Relaxed structures from a DFT study of these cases:
- the reaction Mn(py)* + pyridine(g) → Mn(py)2* (py = pyridine) at a top Mn atom (originally bonded to 5 Cl) on MnCl2(10-14)
- the reaction Mn(py)2* + 2 Cl* → Mn vacancy + MnCl2(py)2(g) (py = pyridine) at a top Mn atom (originally bonded to 5 Cl) on MnCl2(10-14)
- the reaction Mn* + 2 Cl* → Mn vacancy + MnCl2(g) at a top Mn atom (originally bonded to 5 Cl) on MnCl2(10-14)
- the reaction Mn* + 2 Cl* + 2 pyridine(g) → Mn vacancy + MnCl2(py)2(g) (py = pyridine) at a top Mn atom (originally bonded to 5 Cl) on MnCl2(10-14)
- the etch reaction MnCl2(s) + 2 pyridine(g) → MnCl2(py)2(g) (py = pyridine) of bulk MnCl2 (R-3m)
- a top Mn atom (originally bonded to 5 Cl) carrying 1 py (py = pyridine) on MnCl2(10-14)
- a top Mn atom (originally bonded to 5 Cl) carrying 2 py (py = pyridine) on MnCl2(10-14)

They can include metastable forms and reference structures, such as a clean host or a free molecule. Learned potentials proposed many of the starting structures, and made any amorphous part.

A slab (C10Cl48H10Mn24N2, net moment 120 μB), relaxed in r2SCAN+rVV10 with the first 18 atoms held:
94
Lattice="13.1473 0 0 5.2802 12.0403 0 0 0 27.5" pbc="T T F"
Cl 13.055 0.14 6
Cl 2.979 2.147 6
Cl 6.051 4.154 6
Cl 9.121 6.161 6
Cl 12.193 8.168 6
Cl 15.264 10.174 6
Cl 8.175 0.903 6.336
Cl 11.246 2.909 6.336
Cl 14.317 4.916 6.336
Cl 4.241 6.923 6.336
Cl 7.312 8.93 6.336
Cl 10.383 10.937 6.336
Mn 10.707 0.38 6.488
Mn 13.779 2.386 6.488
Mn 3.703 4.393 6.488
Mn 6.774 6.4 6.488
Mn 9.845 8.407 6.488
Mn 12.916 10.414 6.488
Mn 8.018 1.135 8.812
Mn 11.105 3.127 8.828
Mn 14.177 5.119 8.83
Mn 4.097 7.176 8.844
Mn 10.212 11.183 8.824
Cl 10.534 0.654 8.93
Cl 5.541 1.594 8.858
Cl 13.604 2.642 8.932
Cl 8.626 3.586 8.873
Cl 3.532 4.679 8.929
Cl 11.696 5.578 8.871
Cl 6.589 6.685 8.927
Cl 14.755 7.565 8.877
Cl 9.654 8.685 8.923
Mn 7.156 9.171 8.857
Cl 4.687 9.617 8.931
Cl 12.729 10.693 8.913
Cl 7.736 11.605 8.94
Cl 15.22 10.107 11.278
Cl 10.22 11.265 11.348
Cl 7.946 1.238 11.355
Mn 5.475 1.673 11.42
Cl 3.011 2.175 11.384
Cl 11.039 3.241 11.386
Mn 8.568 3.66 11.424
Cl 6.078 4.187 11.37
Cl 14.098 5.218 11.401
Mn 11.626 5.665 11.416
Cl 9.114 6.161 11.369
Cl 4.03 7.276 11.424
Mn 14.698 7.647 11.429
Cl 12.157 8.144 11.367
Cl 7.089 9.22 11.448
Mn 4.619 9.773 11.517
Mn 7.689 11.688 11.531
Cl 13.134 0.083 11.713
Cl 10.358 0.664 13.735
Mn 14.917 10.45 13.667
Mn 2.885 2.299 13.829
Mn 5.871 4.403 13.795
Mn 8.942 6.377 13.79
Mn 11.985 8.375 13.795
Cl 5.512 1.928 13.94
Cl 14.46 7.865 13.926
Cl 8.045 11.906 13.941
Cl 8.455 3.897 13.957
Cl 11.473 5.845 13.95
Cl 17.326 9.822 14.082
Cl 3.538 4.569 14.387
Cl 6.612 6.62 14.446
Cl 9.655 8.586 14.43
Cl 12.645 10.619 14.418
Cl 13.703 2.474 14.496
Mn 12.652 0.268 14.67
H 6.262 9.512 15.489
H 11.341 2.893 15.887
C 6.622 10.189 16.253
N 6.088 11.418 16.27
N 11.443 0.929 16.505
C 10.89 2.147 16.533
H 8.003 8.785 17.072
C 7.603 9.787 17.145
C 1.259 0.249 17.184
H 0.814 1.237 17.158
H 16.661 11.032 17.203
C 9.782 2.443 17.31
H 9.364 3.441 17.288
C 16.182 12.005 17.258
C 9.784 0.171 18.049
C 9.211 1.435 18.073
C 8.071 10.695 18.081
C 7.527 11.972 18.099
H 14.648 11.391 18.621
H 8.328 1.628 18.67
H 2.582 0.68 18.805
H 8.852 10.417 18.778

A slab (C10Cl48H10Mn24N2, net moment 120 μB), relaxed in r2SCAN+rVV10 with the first 18 atoms held:
94
Lattice="13.1473 0 0 5.2802 12.0403 0 0 0 27.5" pbc="T T F"
Cl 13.055 0.14 6
Cl 2.979 2.147 6
Cl 6.051 4.154 6
Cl 9.121 6.161 6
Cl 12.193 8.168 6
Cl 15.264 10.174 6
Cl 8.175 0.903 6.336
Cl 11.246 2.909 6.336
Cl 14.317 4.916 6.336
Cl 4.241 6.923 6.336
Cl 7.312 8.93 6.336
Cl 10.383 10.937 6.336
Mn 10.707 0.38 6.488
Mn 13.779 2.386 6.488
Mn 3.703 4.393 6.488
Mn 6.774 6.4 6.488
Mn 9.845 8.407 6.488
Mn 12.916 10.414 6.488
Mn 8.04 1.111 8.819
Mn 11.114 3.112 8.823
Mn 14.174 5.15 8.811
Cl 11.673 5.581 8.849
Mn 4.093 7.187 8.839
Mn 10.203 11.168 8.84
Cl 10.54 0.641 8.93
Cl 5.57 1.578 8.874
Cl 13.606 2.659 8.93
Cl 8.625 3.578 8.86
Cl 3.524 4.685 8.921
Cl 6.591 6.684 8.926
Cl 14.742 7.606 8.873
Cl 9.652 8.681 8.924
Mn 7.141 9.182 8.864
Cl 12.731 10.685 8.924
Cl 7.744 11.611 8.938
Cl 4.678 9.609 8.95
Cl 8.003 1.234 11.376
Mn 5.52 1.624 11.412
Cl 3.064 2.184 11.373
Cl 11.028 3.244 11.381
Mn 8.555 3.681 11.377
Cl 6.066 4.174 11.418
Cl 14.083 5.256 11.351
Mn 11.611 5.689 11.362
Cl 9.092 6.183 11.389
Cl 4.002 7.245 11.389
Mn 14.699 7.689 11.418
Cl 12.151 8.173 11.385
Cl 10.177 11.256 11.379
Cl 7.117 9.226 11.452
Cl 15.206 10.164 11.461
Cl 13.071 0.074 11.578
Mn 4.643 9.757 11.585
Mn 7.603 11.716 11.554
Mn 2.997 2.29 13.8
Mn 8.972 6.377 13.819
Mn 12.014 8.365 13.812
Cl 5.571 1.835 13.932
Cl 8.501 3.838 13.918
Mn 5.964 4.328 13.854
Cl 11.46 5.822 13.885
Mn 15.131 10.227 13.898
Cl 13.775 2.968 13.98
Cl 14.448 7.703 13.963
Cl 4.285 9.544 14.039
Cl 7.891 11.978 13.998
Cl 12.793 10.544 14.476
Cl 6.685 6.535 14.568
Cl 9.726 8.544 14.601
Cl 3.691 4.45 14.681
Cl 10.34 0.476 14.815
Mn 12.288 1.691 15.231
H 17.912 10.886 16.191
N 11.52 3.343 16.419
H 13.343 4.315 16.397
N 0.467 0.628 16.53
H 9.612 2.561 16.459
C 5.669 11.331 16.586
C 10.217 3.42 16.727
C 12.309 4.389 16.713
H 1.618 2.303 16.907
C 1.582 1.222 16.987
H 6.606 9.466 17.034
C 6.702 10.543 17.064
C 9.659 4.54 17.32
C 11.832 5.532 17.328
C 2.648 0.509 17.5
H 8.595 4.566 17.517
H 12.509 6.352 17.53
C 7.854 11.161 17.523
C 10.479 5.616 17.627
H 3.531 1.033 17.838
H 8.694 10.573 17.871
H 10.069 6.512 18.076

A slab (C10Cl48H10Mn24N2, net moment 120 μB), relaxed in r2SCAN+rVV10 with the first 18 atoms held:
94
Lattice="13.1473 0 0 5.2802 12.0403 0 0 0 27.5" pbc="T T F"
Cl 13.055 0.14 6
Cl 2.979 2.147 6
Cl 6.051 4.154 6
Cl 9.121 6.161 6
Cl 12.193 8.168 6
Cl 15.264 10.174 6
Cl 8.175 0.903 6.336
Cl 11.246 2.909 6.336
Cl 14.317 4.916 6.336
Cl 4.241 6.923 6.336
Cl 7.312 8.93 6.336
Cl 10.383 10.937 6.336
Mn 10.707 0.38 6.488
Mn 13.779 2.386 6.488
Mn 3.703 4.393 6.488
Mn 6.774 6.4 6.488
Mn 9.845 8.407 6.488
Mn 12.916 10.414 6.488
Mn 8.009 1.128 8.819
Mn 11.108 3.103 8.827
Cl 8.627 3.58 8.841
Mn 14.179 5.119 8.814
Mn 4.106 7.181 8.832
Cl 14.748 7.584 8.846
Cl 10.514 0.641 8.931
Cl 5.553 1.591 8.896
Cl 13.604 2.642 8.93
Cl 3.53 4.682 8.926
Cl 11.687 5.561 8.862
Cl 6.596 6.699 8.923
Cl 9.651 8.7 8.923
Mn 7.14 9.209 8.854
Cl 4.661 9.612 8.907
Cl 12.729 10.695 8.926
Mn 10.206 11.187 8.851
Cl 7.747 11.639 8.913
Cl 6.077 4.194 11.334
Cl 9.139 6.191 11.332
Cl 7.964 1.26 11.397
Cl 10.996 3.214 11.396
Mn 8.534 3.715 11.361
Cl 14.096 5.198 11.358
Mn 11.635 5.635 11.393
Cl 4.019 7.294 11.395
Mn 14.701 7.617 11.352
Cl 12.177 8.131 11.376
Cl 7.091 9.271 11.418
Cl 15.171 10.127 11.432
Cl 10.165 11.281 11.391
Cl 13.036 0.096 11.467
Mn 5.455 1.667 11.473
Cl 3.058 2.194 11.543
Mn 4.635 9.79 11.521
Mn 7.582 11.817 11.512
H 11.691 1.011 13.73
H 9.211 1.109 13.839
Mn 5.946 4.504 13.754
Mn 8.984 6.448 13.756
Mn 12.011 8.265 13.805
Mn 15.059 9.952 13.835
Cl 8.447 3.962 13.922
Cl 11.46 5.798 13.922
Cl 14.476 7.581 13.926
Cl 5.543 1.986 13.999
Cl 13.782 2.69 14.016
Cl 7.85 11.772 13.967
Cl 17.372 9.823 14.066
Mn 3.029 2.53 14.159
Cl 3.676 4.863 14.286
Cl 6.675 6.761 14.325
Cl 9.739 8.62 14.474
Cl 12.845 10.472 14.453
C 11.17 0.911 14.675
C 9.789 0.965 14.743
Mn 0.947 0.725 15.521
H 6.576 9.641 15.462
N 11.937 0.74 15.767
C 9.168 0.872 15.985
H 8.09 0.932 16.06
C 6.656 9.816 16.527
Cl 2.729 2.006 16.585
N 6.534 11.085 16.94
C 11.334 0.621 16.955
H 6.968 7.762 17.01
C 9.958 0.692 17.111
C 6.883 8.766 17.404
H 11.983 0.466 17.809
H 9.523 0.606 18.098
C 6.661 11.343 18.25
H 1.326 0.348 18.537
C 6.993 9.037 18.758
C 6.884 10.353 19.19
H 7.169 8.238 19.468
H 6.979 10.615 20.235

A slab (C10Cl48H10Mn24N2, net moment 120 μB), relaxed in r2SCAN+rVV10 with the first 18 atoms held:
94
Lattice="13.1473 0 0 5.2802 12.0403 0 0 0 27.5" pbc="T T F"
Cl 13.055 0.14 6
Cl 2.979 2.147 6
Cl 6.051 4.154 6
Cl 9.121 6.161 6
Cl 12.193 8.168 6
Cl 15.264 10.174 6
Cl 8.175 0.903 6.336
Cl 11.246 2.909 6.336
Cl 14.317 4.916 6.336
Cl 4.241 6.923 6.336
Cl 7.312 8.93 6.336
Cl 10.383 10.937 6.336
Mn 10.707 0.38 6.488
Mn 13.779 2.386 6.488
Mn 3.703 4.393 6.488
Mn 6.774 6.4 6.488
Mn 9.845 8.407 6.488
Mn 12.916 10.414 6.488
Mn 8.016 1.133 8.811
Mn 11.105 3.127 8.831
Mn 14.177 5.124 8.83
Mn 4.095 7.178 8.845
Mn 10.211 11.183 8.825
Cl 10.532 0.655 8.931
Cl 5.544 1.594 8.855
Cl 13.605 2.646 8.932
Cl 8.627 3.584 8.88
Cl 3.531 4.684 8.931
Cl 11.696 5.577 8.878
Cl 6.588 6.689 8.928
Cl 14.753 7.571 8.882
Cl 9.651 8.685 8.923
Mn 7.153 9.177 8.855
Cl 4.682 9.619 8.929
Cl 12.728 10.691 8.914
Cl 7.735 11.609 8.935
Cl 15.215 10.118 11.294
Cl 10.214 11.267 11.346
Cl 7.948 1.236 11.357
Mn 5.476 1.669 11.412
Cl 3.015 2.177 11.369
Cl 11.036 3.235 11.396
Mn 8.567 3.659 11.43
Cl 6.076 4.186 11.372
Cl 14.099 5.222 11.406
Mn 11.626 5.658 11.423
Cl 9.115 6.161 11.371
Cl 4.029 7.287 11.429
Mn 14.7 7.653 11.43
Cl 12.156 8.141 11.374
Cl 7.086 9.225 11.447
Mn 4.62 9.782 11.52
Mn 7.673 11.693 11.525
Cl 13.117 0.091 11.683
Mn 14.915 10.442 13.684
Cl 10.314 0.669 13.818
Mn 2.886 2.299 13.809
Mn 5.867 4.406 13.797
Mn 8.929 6.387 13.786
Mn 11.979 8.369 13.801
Cl 5.508 1.927 13.931
Cl 14.464 7.867 13.934
Cl 8.035 11.908 13.934
Cl 8.446 3.907 13.965
Cl 11.467 5.842 13.959
Cl 17.336 9.861 14.09
Cl 13.688 2.497 14.397
Cl 3.537 4.564 14.402
Cl 6.599 6.63 14.44
Cl 9.651 8.583 14.446
Cl 12.633 10.612 14.415
Mn 12.605 0.323 14.71
H 6.133 9.553 15.634
H 11.318 3.02 15.658
C 6.579 10.266 16.316
N 6.082 11.511 16.292
N 11.51 1.167 16.542
C 10.973 2.392 16.471
H 0.937 1.384 17.049
C 1.355 0.385 17.104
H 7.997 8.878 17.098
C 7.629 9.894 17.139
H 9.607 3.833 17.259
C 10.014 2.837 17.366
C 11.096 0.345 17.513
H 16.834 11.402 17.532
C 2.415 0.098 17.945
C 8.205 10.847 17.963
C 10.134 0.707 18.442
C 9.582 1.978 18.366
H 2.834 0.881 18.563
H 9.045 10.594 18.598
H 8.823 2.292 19.072
H 9.823 0 19.199

A slab (C10Cl48H10Mn24N2, net moment 120 μB), relaxed in r2SCAN+rVV10 with the first 18 atoms held:
94
Lattice="13.1473 0 0 5.2802 12.0403 0 0 0 27.5" pbc="T T F"
Cl 13.055 0.14 6
Cl 2.979 2.147 6
Cl 6.051 4.154 6
Cl 9.121 6.161 6
Cl 12.193 8.168 6
Cl 15.264 10.174 6
Cl 8.175 0.903 6.336
Cl 11.246 2.909 6.336
Cl 14.317 4.916 6.336
Cl 4.241 6.923 6.336
Cl 7.312 8.93 6.336
Cl 10.383 10.937 6.336
Mn 10.707 0.38 6.488
Mn 13.779 2.386 6.488
Mn 3.703 4.393 6.488
Mn 6.774 6.4 6.488
Mn 9.845 8.407 6.488
Mn 12.916 10.414 6.488
Mn 8.02 1.128 8.829
Mn 11.115 3.113 8.826
Mn 14.176 5.128 8.814
Cl 11.689 5.575 8.82
Mn 4.091 7.162 8.824
Cl 14.747 7.583 8.845
Mn 7.147 9.211 8.844
Mn 10.197 11.199 8.847
Cl 10.547 0.644 8.928
Cl 5.539 1.588 8.919
Cl 13.615 2.642 8.937
Cl 8.641 3.573 8.856
Cl 3.519 4.655 8.927
Cl 6.586 6.703 8.919
Cl 9.643 8.711 8.919
Cl 4.666 9.629 8.906
Cl 12.719 10.698 8.919
Cl 7.722 11.659 8.971
Mn 11.579 5.718 11.337
Cl 9.096 6.178 11.299
Cl 4.001 7.218 11.348
Cl 12.183 8.175 11.286
Cl 8.02 1.218 11.366
Cl 11.064 3.258 11.386
Mn 8.58 3.659 11.404
Cl 6.113 4.144 11.376
Cl 14.064 5.234 11.37
Mn 14.695 7.673 11.386
Cl 7.096 9.28 11.401
Cl 15.228 10.146 11.391
Cl 10.168 11.259 11.406
Mn 5.499 1.65 11.489
Mn 4.627 9.715 11.458
Mn 7.65 11.778 11.574
Cl 3.064 2.132 11.736
Cl 13.023 0.098 11.813
H 13.789 2.541 13.319
Mn 8.919 6.475 13.73
Mn 11.915 8.452 13.704
Mn 6.075 4.358 13.829
Mn 15.034 10.232 13.825
Cl 8.569 3.916 13.917
Cl 11.408 5.967 13.871
Cl 14.449 7.775 13.923
Cl 4.395 9.472 13.916
Cl 5.791 1.793 13.991
H 14.183 4.862 14.101
Cl 7.68 11.817 14.073
Cl 3.768 4.548 14.263
Cl 9.597 8.722 14.267
Cl 12.688 10.607 14.299
C 13.611 2.821 14.354
Cl 6.651 6.633 14.423
Mn 3.397 2.12 14.518
Mn 18.263 11.824 14.56
Cl 10.508 0.18 14.826
C 13.816 4.117 14.79
N 13.157 1.853 15.168
C 13.542 4.433 16.113
C 12.875 2.169 16.436
H 13.706 5.44 16.475
H 16.716 10.16 16.637
N 5.474 10.947 16.575
H 7.408 11.67 16.716
Cl 3.218 1.972 16.782
C 13.055 3.443 16.948
H 12.499 1.365 17.057
C 4.523 10.192 17.148
C 6.667 11.033 17.182
H 12.825 3.639 17.987
C 4.729 9.492 18.322
C 6.952 10.363 18.362
H 3.93 8.891 18.735
H 7.932 10.469 18.805
C 5.971 9.571 18.938
H 6.168 9.025 19.853

A slab (C10Cl48H10Mn24N2, net moment 120 μB), relaxed in r2SCAN+rVV10 with the first 18 atoms held:
94
Lattice="13.1473 0 0 5.2802 12.0403 0 0 0 27.5" pbc="T T F"
Cl 13.055 0.14 6
Cl 2.979 2.147 6
Cl 6.051 4.154 6
Cl 9.121 6.161 6
Cl 12.193 8.168 6
Cl 15.264 10.174 6
Cl 8.175 0.903 6.336
Cl 11.246 2.909 6.336
Cl 14.317 4.916 6.336
Cl 4.241 6.923 6.336
Cl 7.312 8.93 6.336
Cl 10.383 10.937 6.336
Mn 10.707 0.38 6.488
Mn 13.779 2.386 6.488
Mn 3.703 4.393 6.488
Mn 6.774 6.4 6.488
Mn 9.845 8.407 6.488
Mn 12.916 10.414 6.488
Mn 8.022 1.125 8.829
Mn 11.114 3.111 8.825
Mn 14.178 5.126 8.815
Cl 11.691 5.572 8.822
Mn 4.088 7.158 8.822
Cl 14.747 7.584 8.85
Mn 7.149 9.208 8.844
Cl 10.548 0.64 8.93
Cl 5.539 1.584 8.918
Cl 13.615 2.64 8.938
Cl 8.641 3.57 8.852
Cl 3.521 4.651 8.925
Cl 6.585 6.701 8.919
Cl 9.645 8.709 8.919
Cl 4.666 9.629 8.908
Cl 12.722 10.696 8.919
Mn 10.196 11.196 8.851
Cl 7.721 11.653 8.985
Mn 11.587 5.716 11.341
Cl 9.099 6.174 11.3
Cl 3.998 7.214 11.341
Cl 12.187 8.171 11.285
Cl 8.014 1.216 11.365
Cl 11.065 3.258 11.382
Mn 8.578 3.657 11.399
Cl 6.111 4.139 11.367
Cl 14.069 5.232 11.368
Mn 14.697 7.67 11.391
Cl 7.093 9.269 11.401
Mn 4.618 9.719 11.447
Cl 15.23 10.147 11.427
Cl 10.171 11.252 11.407
Mn 5.493 1.648 11.486
Mn 7.653 11.755 11.599
Cl 3.053 2.12 11.74
Cl 13.023 0.085 11.863
H 13.779 2.459 13.324
Mn 8.925 6.462 13.732
Mn 11.908 8.452 13.701
Mn 6.06 4.361 13.819
Cl 8.569 3.908 13.907
Cl 11.414 5.959 13.872
Cl 14.441 7.751 13.937
Cl 4.422 9.424 13.899
Mn 15.042 10.19 13.87
Cl 5.786 1.807 13.988
H 14.149 4.791 14.085
Cl 7.706 11.807 14.094
Cl 3.745 4.574 14.202
Cl 9.594 8.707 14.278
Cl 12.685 10.615 14.254
C 13.603 2.745 14.357
Mn 3.386 2.141 14.484
Cl 6.665 6.611 14.454
Mn 18.292 11.738 14.614
C 13.792 4.048 14.781
Cl 10.543 0.021 15.046
N 13.159 1.78 15.181
C 13.518 4.373 16.102
C 12.876 2.105 16.447
H 13.673 5.385 16.455
H 17.015 9.725 16.603
N 5.592 10.858 16.596
Cl 3.263 2.069 16.76
H 7.357 11.928 16.795
C 13.044 3.385 16.947
H 12.504 1.304 17.074
C 4.783 9.937 17.142
C 6.731 11.162 17.238
H 12.815 3.588 17.984
C 5.087 9.277 18.318
C 7.104 10.549 18.423
H 4.404 8.532 18.705
H 8.036 10.834 18.892
C 6.275 9.581 18.968
H 6.546 9.073 19.886
